Relaxed structures: LaFeCN

Hydrostatic pressure was applied to LaFeCN. The atoms and the lattice relaxed at each pressure.

LaFeCN (P4/nmm), relaxed in r2SCAN (VASP):
{"group": "P4/nmm", "origin": 2, "cell": {"a": 3.616, "c": 7.453}, "sites": [["C", "2c", 0.25, 0.25, 0.1328], ["Fe", "2a", 0.25, 0.75, 0], ["La", "2c", 0.25, 0.25, 0.6805], ["N", "2c", 0.25, 0.25, 0.3293]]}

LaFeCN (P4/nmm), relaxed in PBEsol (VASP):
{"group": "P4/nmm", "origin": 2, "cell": {"a": 3.6, "c": 7.338}, "sites": [["C", "2c", 0.25, 0.25, 0.1329], ["Fe", "2a", 0.25, 0.75, 0], ["La", "2c", 0.25, 0.25, 0.6792], ["N", "2c", 0.25, 0.25, 0.3299]]}

LaFeCN (P4/nmm), relaxed in OFR2 (VASP):
{"group": "P4/nmm", "origin": 2, "cell": {"a": 3.599, "c": 7.421}, "sites": [["C", "2c", 0.25, 0.25, 0.1327], ["Fe", "2a", 0.25, 0.75, 0], ["La", "2c", 0.25, 0.25, 0.6788], ["N", "2c", 0.25, 0.25, 0.3326]]}

LaFeCN (P4/nmm), at 5 GPa, relaxed in r2SCAN (VASP):
{"group": "P4/nmm", "origin": 2, "cell": {"a": 3.592, "c": 7.367}, "sites": [["C", "2c", 0.25, 0.25, 0.1328], ["Fe", "2a", 0.25, 0.75, 0], ["La", "2c", 0.25, 0.25, 0.6796], ["N", "2c", 0.25, 0.25, 0.331]]}

LaFeCN (P4/nmm), at 5 GPa, relaxed in PBEsol (VASP):
{"group": "P4/nmm", "origin": 2, "cell": {"a": 3.575, "c": 7.267}, "sites": [["C", "2c", 0.25, 0.25, 0.1331], ["Fe", "2a", 0.25, 0.75, 0], ["La", "2c", 0.25, 0.25, 0.6786], ["N", "2c", 0.25, 0.25, 0.3315]]}

LaFeCN (P4/nmm), at 5 GPa, relaxed in OFR2 (VASP):
{"group": "P4/nmm", "origin": 2, "cell": {"a": 3.575, "c": 7.343}, "sites": [["C", "2c", 0.25, 0.25, 0.1329], ["Fe", "2a", 0.25, 0.75, 0], ["La", "2c", 0.25, 0.25, 0.6782], ["N", "2c", 0.25, 0.25, 0.3341]]}

LaFeCN (P4/nmm), at 10 GPa, relaxed in r2SCAN (VASP):
{"group": "P4/nmm", "origin": 2, "cell": {"a": 3.57, "c": 7.296}, "sites": [["C", "2c", 0.25, 0.25, 0.1329], ["Fe", "2a", 0.25, 0.75, 0], ["La", "2c", 0.25, 0.25, 0.6791], ["N", "2c", 0.25, 0.25, 0.3323]]}

LaFeCN (P4/nmm), at 10 GPa, relaxed in PBEsol (VASP):
{"group": "P4/nmm", "origin": 2, "cell": {"a": 3.552, "c": 7.206}, "sites": [["C", "2c", 0.25, 0.25, 0.1333], ["Fe", "2a", 0.25, 0.75, 0], ["La", "2c", 0.25, 0.25, 0.6782], ["N", "2c", 0.25, 0.25, 0.3328]]}

LaFeCN (P4/nmm), at 10 GPa, relaxed in OFR2 (VASP):
{"group": "P4/nmm", "origin": 2, "cell": {"a": 3.552, "c": 7.277}, "sites": [["C", "2c", 0.25, 0.25, 0.133], ["Fe", "2a", 0.25, 0.75, 0], ["La", "2c", 0.25, 0.25, 0.6779], ["N", "2c", 0.25, 0.25, 0.3354]]}

LaFeCN (P4/nmm), at 15 GPa, relaxed in r2SCAN (VASP):
{"group": "P4/nmm", "origin": 2, "cell": {"a": 3.549, "c": 7.236}, "sites": [["C", "2c", 0.25, 0.25, 0.1331], ["Fe", "2a", 0.25, 0.75, 0], ["La", "2c", 0.25, 0.25, 0.6788], ["N", "2c", 0.25, 0.25, 0.3335]]}

LaFeCN (P4/nmm), at 15 GPa, relaxed in PBEsol (VASP):
{"group": "P4/nmm", "origin": 2, "cell": {"a": 3.531, "c": 7.151}, "sites": [["C", "2c", 0.25, 0.25, 0.1335], ["Fe", "2a", 0.25, 0.75, 0], ["La", "2c", 0.25, 0.25, 0.678], ["N", "2c", 0.25, 0.25, 0.334]]}

LaFeCN (P4/nmm), at 15 GPa, relaxed in OFR2 (VASP):
{"group": "P4/nmm", "origin": 2, "cell": {"a": 3.531, "c": 7.22}, "sites": [["C", "2c", 0.25, 0.25, 0.1332], ["Fe", "2a", 0.25, 0.75, 0], ["La", "2c", 0.25, 0.25, 0.6777], ["N", "2c", 0.25, 0.25, 0.3364]]}

LaFeCN (P4/nmm), at 20 GPa, relaxed in r2SCAN (VASP):
{"group": "P4/nmm", "origin": 2, "cell": {"a": 3.53, "c": 7.18}, "sites": [["C", "2c", 0.25, 0.25, 0.1331], ["Fe", "2a", 0.25, 0.75, 0], ["La", "2c", 0.25, 0.25, 0.6786], ["N", "2c", 0.25, 0.25, 0.3345]]}

LaFeCN (P4/nmm), at 20 GPa, relaxed in PBEsol (VASP):
{"group": "P4/nmm", "origin": 2, "cell": {"a": 3.512, "c": 7.102}, "sites": [["C", "2c", 0.25, 0.25, 0.1336], ["Fe", "2a", 0.25, 0.75, 0], ["La", "2c", 0.25, 0.25, 0.6779], ["N", "2c", 0.25, 0.25, 0.335]]}

LaFeCN (P4/nmm), at 20 GPa, relaxed in OFR2 (VASP):
{"group": "P4/nmm", "origin": 2, "cell": {"a": 3.512, "c": 7.168}, "sites": [["C", "2c", 0.25, 0.25, 0.1334], ["Fe", "2a", 0.25, 0.75, 0], ["La", "2c", 0.25, 0.25, 0.6776], ["N", "2c", 0.25, 0.25, 0.3373]]}
